Relaxed surfaces of LiIn2Al2As3Se2 (I-4m2)

Miller indices refer to the conventional cell with roughly a = 4.1 Å, c = 29.3 Å. A slab's termination, or an adsorbate's site, needn't be the most stable one. Unless it was free, the lattice is the bulk crystal's, which may come from another functional.

A (001) slab (2 Al, 3 As, 2 In, 1 Li and 2 Se atoms), relaxed in r2SCAN+rVV10 with the first 4 atoms held:
10
Lattice="4.1105 0 0 0 4.1105 0 0 0 27.6326" pbc="T T F"
As 2.055 0 11.804
Al 0 0 13.158
As 0 2.055 14.539
Al 2.055 2.055 15.92
Li 0 0 7.331
Se 0 2.055 8.54
In 2.055 2.055 10.233
As 2.055 0 17.236
In 0 0 18.918
Se 0 2.055 20.444
